Relaxed crystal structures

Cd2VSbO6 (P21/c), relaxed in r2SCAN+U:
{"group": "P2_1/n", "cell": {"a": 5.369, "b": 5.473, "c": 7.815, "beta": 89.51}, "sites": [["Cd", "4e", 0.9889, 0.042, 0.2479], ["V", "2c", 0, 0.5, 0], ["Sb", "2b", 0.5, 0, 0], ["O", "4e", 0.1037, 0.4577, 0.2562], ["O", "4e", 0.6978, 0.2958, 0.0579], ["O", "4e", 0.7, 0.2994, 0.4478]]}

GaAlVO4 (Imma), relaxed in r2SCAN+U:
{"group": "Imma", "cell": {"a": 5.919, "b": 5.661, "c": 8.344}, "sites": [["V", "4a", 0, 0, 0], ["Al", "4d", 0.25, 0.25, 0.75], ["Ga", "4e", 0, 0.25, 0.3864], ["O", "8h", 0, 0.9796, 0.2515], ["O", "8i", 0.255, 0.25, 0.9754]]}

MgGe2VO6 (R-3), relaxed in r2SCAN+U:
{"group": "R-3", "cell": {"a": 4.947, "c": 28.061}, "sites": [["Mg", "6c", 0, 0, 0.1794], ["V", "6c", 0, 0, 0.6747], ["Ge", "6c", 0, 0, 0.0789], ["Ge", "6c", 0, 0, 0.5748], ["O", "18f", 0.6845, 0.9746, 0.123], ["O", "18f", 0.6831, 0.9752, 0.6194]]}

Mn4VO5 (I4/m), relaxed in r2SCAN+U:
{"group": "I4/m", "cell": {"a": 7.002, "c": 4.401}, "sites": [["V", "2a", 0, 0, 0], ["Mn", "8h", 0.2009, 0.4008, 0], ["O", "2b", 0, 0, 0.5], ["O", "8h", 0.2961, 0.0976, 0]]}

SrGe2VO6 (C2/c), relaxed in r2SCAN+U:
{"group": "C2/c", "cell": {"a": 10.383, "b": 9.303, "c": 5.49, "beta": 104.92}, "sites": [["Sr", "4e", 0, 0.306, 0.25], ["V", "4e", 0, 0.9116, 0.25], ["Ge", "8f", 0.2835, 0.0965, 0.2149], ["O", "8f", 0.1116, 0.085, 0.1379], ["O", "8f", 0.3574, 0.2587, 0.3146], ["O", "8f", 0.3556, 0.0216, 0.9793]]}

SrGe2VO6 (C2/c), relaxed in HSEsol:
{"group": "C2/c", "cell": {"a": 10.297, "b": 9.205, "c": 5.431, "beta": 105}, "sites": [["Sr", "4e", 0, 0.3049, 0.25], ["V", "4e", 0, 0.9126, 0.25], ["Ge", "8f", 0.2836, 0.0968, 0.2136], ["O", "8f", 0.1115, 0.0849, 0.1375], ["O", "8f", 0.3577, 0.2598, 0.3132], ["O", "8f", 0.3559, 0.0213, 0.9785]]}

BaGe2VO6 (C2/c), relaxed in r2SCAN+U:
{"group": "C2/c", "cell": {"a": 10.458, "b": 9.677, "c": 5.536, "beta": 104.4}, "sites": [["Ba", "4e", 0, 0.3028, 0.25], ["V", "4e", 0, 0.9083, 0.25], ["Ge", "8f", 0.2798, 0.0934, 0.1948], ["O", "8f", 0.1102, 0.0733, 0.1312], ["O", "8f", 0.35, 0.2532, 0.2758], ["O", "8f", 0.3503, 0.0133, 0.9667]]}

SrGe2VO6 (C2), relaxed in r2SCAN+U:
{"group": "C2", "cell": {"a": 5.149, "b": 9.117, "c": 5.66, "beta": 91.54}, "sites": [["Sr", "2a", 0, 0, 0], ["Ge", "4c", 0.0023, 0.3311, 0.7819], ["V", "2b", 0, 0.6573, 0.5], ["O", "4c", 0.1282, 0.5056, 0.2922], ["O", "4c", 0.1725, 0.8109, 0.2921], ["O", "4c", 0.2001, 0.1807, 0.3047]]}

SrGe2VO6 (Pbcn), relaxed in r2SCAN+U:
{"group": "Pbcn", "cell": {"a": 10.107, "b": 9.304, "c": 5.408}, "sites": [["V", "4c", 0, 0.09, 0.75], ["Sr", "4c", 0, 0.3115, 0.25], ["Ge", "8d", 0.2793, 0.098, 0.1544], ["O", "8d", 0.1108, 0.0859, 0.1005], ["O", "8d", 0.3552, 0.2608, 0.1027], ["O", "8d", 0.3534, 1.0211, 0.4243]]}
